Relaxed structures from a DFT study of N on O's site next to interstitial H in In2O3 (Ia-3)

They can include metastable forms, forms that only their symmetry keeps from distorting, and reference structures, such as a clean host or a free molecule. Many lattices were held, and may come from another functional. Learned potentials proposed many of the starting structures, and made any amorphous part.

A supercell with the defect (1 H, 64 In, 1 N and 95 O atoms, charge +1, net moment 1 μB), relaxed in HSE06:
161
Lattice="0 -10.157 -10.157 0 -10.157 10.157 -10.157 0 10.157" pbc="T T T"
In -2.194 -10.157 -7.62
In -0.005 -7.614 -7.275
O -0.964 -11.575 -6.418
O -1.424 -8.814 -6.049
In -2.53 -12.351 -5.083
In -5.056 -10.161 -5.056
In -0.001 -5.088 -5.062
O -1.414 -13.889 -4.1
O -3.651 -8.815 -4.104
O -4.096 -11.588 -3.735
O -1.334 -11.123 -3.66
O -0.972 -6.504 -3.732
In -2.193 -15.238 -2.537
In -2.89 -10.164 -2.544
In -2.19 -5.082 -2.538
In -0.002 -17.771 -2.19
In -5.082 -12.699 -2.193
O -3.742 -14.272 -1.424
O -6.421 -11.131 -1.421
O -1.366 -9.16 -1.445
O -0.977 -13.817 -1.324
O -4.113 -8.74 -1.342
O -0.965 -3.659 -1.337
O -1.423 -16.582 -0.972
O -3.657 -11.5 -0.971
O -1.419 -6.423 -0.965
In -0.001 -15.241 0
In -2.563 -13.055 0
In -7.619 -12.355 0.002
In -5.086 -10.156 0
In -0.093 -10.169 -0.048
In -2.553 -7.954 -0.006
In -5.056 -5.103 -0.009
In -0.003 -5.082 0.005
In -2.536 -2.883 0.001
In 0 0 0.001
O -3.66 -16.588 0.963
O -1.453 -11.532 1.007
O -6.502 -8.811 0.97
O -3.651 -6.418 0.976
O -1.424 -1.342 0.969
O -0.976 -18.889 1.343
O -4.119 -13.829 1.346
O -6.05 -11.578 1.344
O -0.965 -8.76 1.338
O -4.121 -3.646 1.338
O -1.365 -14.305 1.417
O -8.816 -11.13 1.421
O -3.736 -9.177 1.419
O -6.423 -6.039 1.419
O -1.348 -4.107 1.425
In -0.096 -12.785 2.25
In -5.083 -7.612 2.194
In 0 -2.54 2.195
In -2.9 -15.251 2.546
In -7.277 -10.158 2.535
In -2.223 -10.155 2.549
In -2.886 -5.07 2.543
In -5.086 -12.701 2.883
In -0.012 -7.601 2.883
In -5.079 -2.552 2.885
O -3.742 -0.973 3.644
O -4.107 -16.66 3.735
O -1.345 -16.205 3.663
O -6.422 -14.269 3.655
O -9.183 -13.81 3.74
O -3.743 -11.133 3.657
O -8.814 -9.184 3.657
O -6.047 -8.734 3.726
O -4.109 -6.493 3.734
O -1.344 -6.043 3.658
O -6.429 -4.097 3.663
O -0.981 -11.569 3.755
O -3.657 -13.892 4.108
O -6.506 -11.497 4.114
O -1.413 -8.81 4.102
O -8.738 -6.419 4.104
O -3.654 -3.733 4.11
In -2.538 -17.431 5.08
In -10.153 -15.234 5.078
In -5.074 -15.24 5.073
In -7.612 -13.036 5.082
In -2.545 -12.357 5.09
In -10.154 -10.145 5.082
In -5.068 -10.149 5.065
In -0.018 -10.147 5.119
In -7.605 -7.943 5.055
In -2.537 -7.265 5.076
In -5.076 -5.068 5.083
In -7.622 -2.882 5.09
O -6.496 -16.583 6.044
O -3.643 -8.81 6.043
O -6.496 -6.41 6.045
O -1.422 -13.892 6.056
O -8.709 -11.475 6.105
O -6.044 -13.82 6.414
O -4.105 -11.571 6.418
O -9.17 -8.714 6.411
O -0.965 -6.498 6.421
O -6.051 -3.651 6.422
O -6.423 -19.347 6.496
O -3.734 -16.208 6.499
O -8.805 -14.264 6.489
O -1.347 -11.131 6.516
O -6.392 -9.157 6.477
O -3.729 -6.041 6.496
O -8.814 -4.111 6.513
In -5.075 -17.778 7.272
In -10.156 -12.705 7.268
In -5.063 -7.6 7.266
In -7.27 -15.255 7.599
In -2.888 -10.153 7.619
In -7.907 -10.1 7.571
In -7.274 -5.082 7.62
In -5.054 -12.717 7.935
In -10.155 -7.613 7.955
O -8.811 -16.191 8.74
O -3.72 -14.269 8.736
O -6.441 -11.139 8.695
O -1.348 -9.188 8.737
O -8.813 -6.073 8.74
O -6.049 -16.671 8.81
O -4.117 -8.739 8.807
O -6.055 -6.512 8.813
O -9.184 -1.418 8.815
N -9.251 -11.723 9.001
O -8.74 -18.964 9.185
O -6.457 -13.937 9.161
O -3.683 -11.507 9.189
O -8.727 -8.869 9.168
O -6.505 -3.741 9.187
In -7.56 -12.458 10.109
In -5.092 -10.159 10.131
In -7.617 -17.428 10.157
In -2.541 -7.97 10.153
In -7.625 -7.287 10.154
In -5.088 -5.085 10.154
O -6.498 -8.828 11.127
O -8.737 -3.742 11.13
O -8.752 -13.838 11.186
O -9.185 -16.639 11.501
O -6.148 -11.601 11.482
O -9.189 -6.512 11.496
O -3.752 -9.206 11.569
O -6.428 -6.065 11.575
O -9.008 -10.959 11.899
In -5.064 -7.608 12.341
H -9.395 -10.361 12.575
In -7.96 -15.236 12.708
In -7.138 -10.124 12.745
In -7.96 -5.08 12.695
O -8.815 -9.208 13.796
O -9.199 -13.826 13.919
O -6.021 -8.709 13.913
O -6.473 -11.5 14.276
O -8.737 -6.432 14.261
In -7.621 -7.958 15.247
O -8.737 -11.496 16.205
O -9.184 -8.729 16.578
In -10.155 -12.699 17.439
In -7.959 -10.158 17.781
